Relaxed structures from a DFT study of C on O's site in ZnO (P63mc)

They can include metastable forms, forms that only their symmetry keeps from distorting, and reference structures, such as a clean host or a free molecule. Many lattices were held, and may come from another functional. Learned potentials proposed many of the starting structures, and made any amorphous part.

A supercell with the defect (1 C, 69 O and 70 Zn atoms, net moment 2 μB), relaxed in r2SCAN:
140
Lattice="0 11.2078 -5.2115 8.0885 -8.4059 -5.2115 -8.0885 -8.4059 -5.2115" pbc="T T T"
O -0.01 -9.335 -13.678
O -0.003 -3.74 -13.651
Zn -0.002 -7.47 -13.038
Zn -1.627 -4.672 -13.041
Zn 1.618 -4.683 -13.044
Zn -3.239 -1.856 -13.033
Zn -0.001 -1.874 -13.03
Zn 3.226 -1.873 -13.025
O -1.635 -10.27 -11.058
O 1.599 -10.274 -11.056
O -3.239 -7.474 -11.055
O 0 -7.472 -11.061
O 3.238 -7.47 -11.055
O -1.622 -4.679 -11.065
O 1.621 -4.677 -11.064
O -3.235 -1.878 -11.057
O -0.003 -1.872 -11.052
O 1.623 0.936 -11.052
O 4.851 0.929 -11.05
O -0.006 -13.073 -11.047
O 3.232 -1.872 -11.049
O -4.815 0.924 -10.994
O -1.602 0.939 -11.049
Zn -6.47 1.856 -10.453
Zn -0.006 -14.94 -10.417
Zn -1.622 -12.135 -10.424
Zn 1.612 -12.139 -10.421
Zn -0.017 -9.338 -10.428
Zn -1.619 -6.544 -10.429
Zn 1.618 -6.541 -10.427
Zn -3.234 -3.746 -10.43
Zn 0 -3.749 -10.446
Zn 3.231 -3.742 -10.425
Zn -4.849 -0.951 -10.415
Zn -1.625 -0.932 -10.437
Zn 1.615 -0.933 -10.434
Zn 4.848 -0.939 -10.421
Zn -3.206 1.876 -10.393
Zn 0.012 1.875 -10.418
Zn 3.239 1.872 -10.423
Zn 6.477 1.864 -10.445
O 0.016 -9.33 -8.452
O 3.225 -9.333 -8.452
O -1.598 -6.534 -8.453
O 0.006 -3.752 -8.47
O -3.223 -3.724 -8.453
O -1.632 -0.916 -8.463
O 1.611 -0.933 -8.458
O -6.475 1.859 -8.467
O 6.47 1.866 -8.466
O 4.848 4.682 -8.451
O -1.613 -12.142 -8.445
O 1.615 -12.142 -8.442
O -3.173 -9.33 -8.448
O -4.813 -6.498 -8.444
O 1.633 -6.533 -8.448
O 4.875 -6.536 -8.437
O -6.47 -3.73 -8.445
O 3.24 -3.734 -8.445
O 6.481 -3.745 -8.435
O -4.863 -0.937 -8.439
O 4.847 -0.936 -8.443
O -3.226 1.868 -8.421
O 0.011 1.876 -8.441
O 3.238 1.872 -8.445
O -4.846 4.665 -8.429
O -1.614 4.655 -8.441
O 1.625 4.69 -8.44
Zn -0.019 -1.877 -7.882
Zn -1.582 -10.278 -7.813
Zn 1.619 -10.272 -7.819
Zn 4.82 -10.287 -7.815
Zn -4.799 -10.191 -7.754
Zn -3.21 -7.465 -7.817
Zn 0.016 -7.466 -7.818
Zn 3.25 -7.468 -7.821
Zn -1.614 -4.669 -7.826
Zn 1.624 -4.667 -7.816
Zn 4.854 -4.668 -7.81
Zn -4.841 -4.638 -7.812
Zn -6.486 -1.861 -7.822
Zn -3.237 -1.859 -7.822
Zn 3.225 -1.866 -7.825
Zn 6.469 -1.869 -7.825
Zn -4.856 0.935 -7.827
Zn -1.602 0.94 -7.804
Zn 1.624 0.93 -7.824
Zn 4.856 0.934 -7.821
Zn -3.23 3.733 -7.799
Zn 0.014 3.742 -7.808
Zn 3.236 3.741 -7.817
Zn -1.64 6.517 -7.811
Zn 1.625 6.568 -7.824
O -0.068 -1.904 -5.919
O -0.004 9.338 -5.905
O -6.46 -7.451 -5.791
O -3.228 -7.474 -5.837
O 0.012 -7.466 -5.839
O 3.24 -7.47 -5.841
O 6.472 -7.47 -5.844
O -4.859 -4.667 -5.835
O -1.632 -4.683 -5.848
O 1.624 -4.661 -5.835
O 4.838 -4.654 -5.829
O -3.261 -1.873 -5.847
O 3.196 -1.848 -5.846
O -1.606 0.935 -5.825
O 1.616 0.907 -5.847
O -3.231 3.734 -5.824
O 0.005 3.723 -5.827
O 3.232 3.727 -5.84
O -1.623 6.531 -5.835
O 1.618 6.538 -5.845
Zn -4.829 -6.527 -5.19
Zn -1.608 -6.543 -5.207
Zn 1.628 -6.53 -5.208
Zn 4.856 -6.53 -5.22
Zn -3.237 -3.736 -5.213
Zn -0.013 -3.748 -5.23
Zn 3.228 -3.707 -5.188
Zn 1.521 -0.975 -5.233
Zn -4.872 -0.933 -5.22
Zn -1.642 -0.942 -5.23
Zn 4.829 -0.936 -5.213
Zn -3.232 1.863 -5.206
Zn 0.018 1.856 -5.188
Zn 3.227 1.855 -5.21
Zn -1.611 4.663 -5.201
Zn 1.621 4.671 -5.213
Zn -0.002 7.479 -5.236
O -0.031 -3.773 -3.249
O -3.246 -3.745 -3.235
O 3.244 -3.674 -3.206
O -1.674 -0.94 -3.249
C 1.63 -0.94 -3.231
O 0.058 1.846 -3.204
Zn -0.043 -1.885 -2.701
Zn -1.59 0.925 -2.614
Zn 0.012 3.729 -2.601
Zn 1.711 0.945 -2.547

A supercell with the defect (1 C, 35 O and 36 Zn atoms, net moment 2 μB), relaxed in r2SCAN:
72
Lattice="1.6177 -8.4059 -5.2115 -1.6177 8.4059 -5.2115 9.7063 0 -5.2115" pbc="T T T"
O 8.09 -0.92 -13.695
Zn 9.698 -1.886 -13.105
Zn 8.106 0.936 -13.028
O 8.076 -4.687 -11.057
O 6.46 -1.876 -11.054
O 9.641 -1.911 -11.149
O 6.466 3.735 -11.056
O 8.082 6.531 -11.109
O 4.859 0.943 -11.048
O 8.102 0.933 -11.047
Zn 1.615 -0.934 -10.468
Zn 8.096 4.663 -10.456
Zn 6.465 -3.745 -10.425
Zn 9.691 -3.744 -10.443
Zn 4.87 -0.917 -10.398
Zn 8.081 -0.943 -10.445
Zn 3.261 1.894 -10.394
Zn 6.484 1.868 -10.423
Zn 4.859 4.677 -10.415
O 9.689 -3.765 -8.46
O 1.603 -0.931 -8.486
O 8.048 -0.937 -8.463
O 8.098 4.639 -8.48
O 8.101 -6.545 -8.446
O 3.233 -3.734 -8.428
O 6.47 -3.728 -8.446
O 4.84 -0.917 -8.427
O 0.006 1.889 -8.436
O 3.246 1.888 -8.423
O 6.487 1.859 -8.447
O 1.628 4.727 -8.418
O 4.864 4.668 -8.439
Zn 9.661 -1.891 -7.894
Zn 6.483 -7.471 -7.819
Zn 1.624 -4.679 -7.81
Zn 8.072 -4.686 -7.82
Zn 4.855 -4.644 -7.796
Zn 3.212 -1.856 -7.835
Zn 6.442 -1.867 -7.81
Zn 1.622 0.93 -7.841
Zn 4.862 0.949 -7.798
Zn 8.118 0.933 -7.834
Zn 6.479 3.726 -7.821
Zn 0.014 3.759 -7.818
Zn 3.235 3.757 -7.802
Zn 4.884 6.536 -7.819
Zn 1.655 6.606 -7.743
O 3.199 -1.854 -5.859
O 1.618 0.899 -5.865
O 8.099 0.941 -5.855
O 3.249 -7.435 -5.779
O 1.621 -4.66 -5.833
O 4.846 -4.648 -5.819
O 6.456 -1.866 -5.837
O 4.852 0.926 -5.824
O 0.011 3.72 -5.839
O 3.233 3.717 -5.828
O 1.648 6.522 -5.775
Zn 1.609 -6.524 -5.198
Zn 3.226 -3.706 -5.191
Zn 1.521 -0.984 -5.225
Zn 4.822 -0.945 -5.209
Zn 8.085 -0.929 -5.246
Zn 3.22 1.843 -5.208
Zn 0.027 1.851 -5.203
Zn 6.473 1.855 -5.212
Zn 1.622 4.65 -5.191
C 1.631 -0.926 -3.249
O 4.893 -0.933 -3.229
O 0.056 1.85 -3.216
O 3.263 1.904 -3.226
Zn 1.696 0.943 -2.534

A supercell with the defect (1 C, 35 O and 36 Zn atoms, net moment 2 μB), relaxed in HSE06:
72
Lattice="1.6177 -8.4059 -5.2115 -1.6177 8.4059 -5.2115 9.7063 0 -5.2115" pbc="T T T"
O 8.093 -0.921 -13.694
Zn 9.696 -1.888 -13.102
Zn 8.108 0.936 -13.031
O 8.073 -4.689 -11.058
O 6.456 -1.876 -11.056
O 9.632 -1.914 -11.142
O 6.464 3.735 -11.055
O 8.082 6.532 -11.112
O 4.86 0.942 -11.045
O 8.102 0.934 -11.049
Zn 1.611 -0.933 -10.465
Zn 8.094 4.665 -10.457
Zn 9.688 -3.75 -10.444
Zn 6.464 -3.744 -10.427
Zn 4.869 -0.918 -10.397
Zn 8.073 -0.94 -10.446
Zn 3.262 1.894 -10.393
Zn 6.485 1.869 -10.423
Zn 4.857 4.678 -10.416
O 9.687 -3.774 -8.462
O 1.602 -0.932 -8.478
O 8.04 -0.933 -8.465
O 8.096 4.641 -8.479
O 8.103 -6.547 -8.446
O 3.233 -3.735 -8.428
O 6.472 -3.727 -8.447
O 4.838 -0.919 -8.426
O 0.009 1.889 -8.435
O 3.248 1.885 -8.421
O 6.49 1.859 -8.446
O 1.627 4.726 -8.416
O 4.863 4.668 -8.439
Zn 9.639 -1.904 -7.899
Zn 6.487 -7.469 -7.816
Zn 1.623 -4.679 -7.814
Zn 8.07 -4.689 -7.82
Zn 4.857 -4.641 -7.797
Zn 3.213 -1.858 -7.835
Zn 6.44 -1.867 -7.81
Zn 1.624 0.932 -7.839
Zn 4.865 0.947 -7.801
Zn 8.119 0.932 -7.83
Zn 6.478 3.726 -7.823
Zn 0.013 3.759 -7.815
Zn 3.235 3.754 -7.804
Zn 4.886 6.536 -7.822
Zn 1.681 6.6 -7.737
O 3.201 -1.856 -5.855
O 1.619 0.903 -5.858
O 8.1 0.941 -5.851
O 3.25 -7.437 -5.777
O 1.619 -4.659 -5.834
O 4.845 -4.649 -5.818
O 6.456 -1.866 -5.836
O 4.853 0.927 -5.826
O 0.009 3.722 -5.836
O 3.231 3.72 -5.829
O 1.643 6.526 -5.773
Zn 1.518 -0.985 -5.257
Zn 1.611 -6.521 -5.198
Zn 3.225 -3.708 -5.19
Zn 4.823 -0.942 -5.21
Zn 8.085 -0.93 -5.246
Zn 3.224 1.847 -5.209
Zn 0.024 1.852 -5.201
Zn 6.473 1.854 -5.213
Zn 1.621 4.652 -5.193
C 1.629 -0.928 -3.247
O 4.9 -0.927 -3.232
O 0.057 1.848 -3.214
O 3.273 1.909 -3.227
Zn 1.707 0.965 -2.528

A supercell with the defect (1 C, 35 O and 36 Zn atoms, net moment 2 μB), relaxed in PBEsol:
72
Lattice="1.6177 -8.4059 -5.2115 -1.6177 8.4059 -5.2115 9.7063 0 -5.2115" pbc="T T T"
O 8.083 -0.921 -13.685
Zn 9.703 -1.879 -13.102
Zn 8.099 0.936 -13.023
O 8.085 -4.68 -11.051
O 6.471 -1.873 -11.051
O 9.661 -1.896 -11.148
O 4.859 0.942 -11.052
O 6.467 3.735 -11.057
O 8.076 6.529 -11.083
O 8.098 0.934 -11.045
Zn 1.621 -0.935 -10.474
Zn 6.469 -3.741 -10.424
Zn 9.699 -3.727 -10.443
Zn 4.877 -0.918 -10.402
Zn 8.097 -0.942 -10.442
Zn 3.258 1.889 -10.404
Zn 6.48 1.869 -10.421
Zn 4.858 4.676 -10.415
Zn 8.097 4.658 -10.446
O 9.695 -3.748 -8.457
O 1.608 -0.93 -8.493
O 8.066 -0.943 -8.457
O 8.097 4.642 -8.472
O 8.094 -6.542 -8.445
O 3.234 -3.738 -8.431
O 6.47 -3.735 -8.445
O 4.851 -0.919 -8.43
O -0.003 1.886 -8.442
O 3.247 1.884 -8.432
O 6.483 1.861 -8.445
O 1.631 4.713 -8.424
O 4.863 4.668 -8.439
Zn 9.68 -1.883 -7.858
Zn 1.619 0.931 -7.851
Zn 6.476 -7.475 -7.82
Zn 1.623 -4.675 -7.807
Zn 4.853 -4.654 -7.8
Zn 8.078 -4.682 -7.82
Zn 3.217 -1.855 -7.842
Zn 6.45 -1.871 -7.808
Zn 4.86 0.945 -7.797
Zn 8.11 0.932 -7.832
Zn 3.239 3.749 -7.804
Zn 6.479 3.729 -7.816
Zn 0.015 3.754 -7.82
Zn 4.874 6.535 -7.815
Zn 1.627 6.59 -7.745
O 3.204 -1.854 -5.871
O 1.618 0.915 -5.883
O 8.094 0.94 -5.854
O 3.243 -7.437 -5.79
O 1.621 -4.658 -5.832
O 4.848 -4.651 -5.824
O 6.456 -1.866 -5.836
O 4.852 0.927 -5.822
O 0.011 3.723 -5.842
O 3.239 3.719 -5.83
O 1.656 6.519 -5.774
Zn 1.606 -6.522 -5.203
Zn 3.23 -3.702 -5.198
Zn 1.538 -0.961 -5.201
Zn 4.82 -0.947 -5.207
Zn 8.079 -0.926 -5.234
Zn 3.217 1.844 -5.213
Zn 0.026 1.852 -5.208
Zn 6.472 1.86 -5.212
Zn 1.625 4.648 -5.193
C 1.634 -0.932 -3.256
O 4.873 -0.94 -3.225
O 0.042 1.855 -3.222
O 3.246 1.887 -3.227
Zn 1.667 0.929 -2.548

A supercell with the defect (1 C, 35 O and 36 Zn atoms, net moment 2 μB), relaxed in RPBE:
72
Lattice="1.6177 -8.4059 -5.2115 -1.6177 8.4059 -5.2115 9.7063 0 -5.2115" pbc="T T T"
O 8.09 -0.919 -13.697
Zn 9.702 -1.888 -13.114
Zn 8.109 0.935 -13.024
O 9.644 -1.908 -11.156
O 8.077 -4.688 -11.054
O 6.461 -1.876 -11.052
O 4.859 0.944 -11.05
O 6.464 3.735 -11.055
O 8.078 6.528 -11.113
O 8.102 0.933 -11.044
Zn 1.614 -0.933 -10.486
Zn 8.099 4.662 -10.46
Zn 6.464 -3.746 -10.426
Zn 9.691 -3.739 -10.443
Zn 4.874 -0.915 -10.398
Zn 8.086 -0.943 -10.444
Zn 3.263 1.896 -10.395
Zn 6.484 1.869 -10.422
Zn 4.859 4.678 -10.411
O 9.69 -3.762 -8.459
O 1.602 -0.929 -8.5
O 8.051 -0.941 -8.461
O 8.099 4.634 -8.483
O 8.103 -6.546 -8.444
O 3.231 -3.733 -8.426
O 6.469 -3.731 -8.447
O 4.841 -0.915 -8.425
O 0.007 1.892 -8.434
O 3.246 1.889 -8.421
O 6.489 1.857 -8.445
O 1.629 4.735 -8.418
O 4.864 4.667 -8.435
Zn 9.682 -1.88 -7.9
Zn 6.481 -7.471 -7.821
Zn 1.624 -4.682 -7.808
Zn 8.072 -4.685 -7.82
Zn 4.852 -4.644 -7.793
Zn 3.208 -1.851 -7.839
Zn 6.442 -1.869 -7.808
Zn 1.623 0.926 -7.845
Zn 8.122 0.931 -7.837
Zn 4.864 0.95 -7.794
Zn 6.481 3.726 -7.819
Zn 0.018 3.763 -7.819
Zn 3.232 3.759 -7.802
Zn 4.885 6.536 -7.817
Zn 1.638 6.617 -7.746
O 3.19 -1.848 -5.862
O 1.618 0.891 -5.869
O 8.1 0.941 -5.857
O 3.249 -7.43 -5.78
O 1.62 -4.657 -5.831
O 4.844 -4.644 -5.815
O 6.452 -1.865 -5.834
O 4.852 0.925 -5.819
O 0.013 3.717 -5.84
O 3.232 3.713 -5.827
O 1.652 6.52 -5.774
Zn 1.607 -6.521 -5.198
Zn 3.225 -3.699 -5.191
Zn 1.516 -0.984 -5.198
Zn 4.814 -0.948 -5.207
Zn 8.084 -0.93 -5.249
Zn 0.031 1.848 -5.203
Zn 3.214 1.839 -5.208
Zn 6.475 1.852 -5.21
Zn 1.622 4.648 -5.19
C 1.631 -0.926 -3.242
O 4.89 -0.936 -3.227
O 0.062 1.847 -3.216
O 3.259 1.904 -3.225
Zn 1.696 0.922 -2.54
